Relaxed structures from a DFT study of the (10-13)[1-210] symmetric tilt grain boundary in hcp Os

They can include metastable forms and reference structures, such as a clean host or a free molecule. Learned potentials proposed many of the starting structures, and made any amorphous part.

One form of the boundary (Os40), relaxed in r2SCAN:
{"group": "Cmcm", "cell": {"a": 2.738, "b": 16.643, "c": 24.836}, "sites": [["Os", "4c", 0, 0.0081, 0.25], ["Os", "4c", 0, 0.2226, 0.75], ["Os", "8f", 0, 0.0195, 0.1431], ["Os", "8f", 0, 0.1147, 0.0033], ["Os", "8f", 0, 0.1292, 0.6045], ["Os", "8f", 0, 0.2482, 0.1553], ["Os", "8f", 0, 0.2637, 0.046], ["Os", "8f", 0, 0.3573, 0.5932], ["Os", "8f", 0, 0.3743, 0.6984], ["Os", "8f", 0, 0.3949, 0.1957], ["Os", "8f", 0, 0.4936, 0.0537]]}

The cleaved cell (Os40), relaxed in r2SCAN:
40
Lattice="2.738 0 0 1.369 8.3213 0 0 0 37.8362" pbc="T T F"
Os 2.736 1.896 6.622
Os 2.736 8.281 7.772
Os 1.367 3.697 7.938
Os 1.367 6.226 8.902
Os 2.736 1.726 9.114
Os 2.736 4.201 10.154
Os 2.736 7.984 10.358
Os 1.367 2.146 11.38
Os 1.367 5.971 11.565
Os 2.736 0.117 12.598
Os 2.736 3.951 12.826
Os 2.736 6.413 13.832
Os 1.367 1.921 14.042
Os 1.367 4.405 15.087
Os 1.367 8.216 15.269
Os 2.736 2.374 16.263
Os 2.736 6.181 16.526
Os 1.367 0.331 17.496
Os 1.367 4.131 17.786
Os 1.367 6.575 18.801
Os 2.736 2.102 18.872
Os 1.367 0.126 20.15
Os 2.736 4.616 20.147
Os 2.736 2.093 21.434
Os 1.367 6.575 21.491
Os 1.367 4.141 22.485
Os 1.367 0.33 22.799
Os 2.736 6.177 23.748
Os 2.736 2.365 24.053
Os 1.367 8.205 25.021
Os 1.367 4.386 25.207
Os 1.367 1.905 26.285
Os 2.736 6.402 26.446
Os 2.736 3.922 27.469
Os 2.736 0.122 27.696
Os 1.367 5.978 28.722
Os 1.367 2.16 28.931
Os 2.736 7.952 29.901
Os 2.736 4.219 30.056
Os 1.367 6.144 31.215

The cleaved cell (Os40), relaxed in r2SCAN:
40
Lattice="2.738 0 0 1.369 8.3213 0 0 0 37.8362" pbc="T T F"
Os 1.367 6.184 7.231
Os 2.736 1.706 7.438
Os 2.736 4.229 8.276
Os 2.736 8.047 8.429
Os 1.367 2.165 9.551
Os 1.367 5.943 9.751
Os 2.736 0.11 10.745
Os 2.736 3.952 10.968
Os 2.736 6.417 11.999
Os 1.367 1.895 12.18
Os 1.367 4.379 13.231
Os 1.367 8.213 13.423
Os 2.736 2.384 14.415
Os 2.736 6.179 14.694
Os 1.367 0.325 15.647
Os 1.367 4.138 15.956
Os 1.367 6.572 16.948
Os 2.736 2.087 17.016
Os 1.367 0.135 18.307
Os 2.736 4.615 18.309
Os 2.736 2.097 19.583
Os 1.367 6.572 19.647
Os 1.367 4.135 20.66
Os 1.367 0.328 20.96
Os 2.736 6.181 21.92
Os 2.736 2.373 22.195
Os 1.367 8.217 23.179
Os 1.367 4.407 23.361
Os 1.367 1.924 24.419
Os 2.736 6.406 24.616
Os 2.736 3.932 25.639
Os 2.736 0.12 25.851
Os 1.367 5.981 26.873
Os 1.367 2.151 27.084
Os 2.736 7.977 28.084
Os 2.736 4.199 28.277
Os 2.736 1.762 29.407
Os 1.367 6.261 29.572
Os 1.367 3.744 30.393
Os 2.736 8.22 30.605
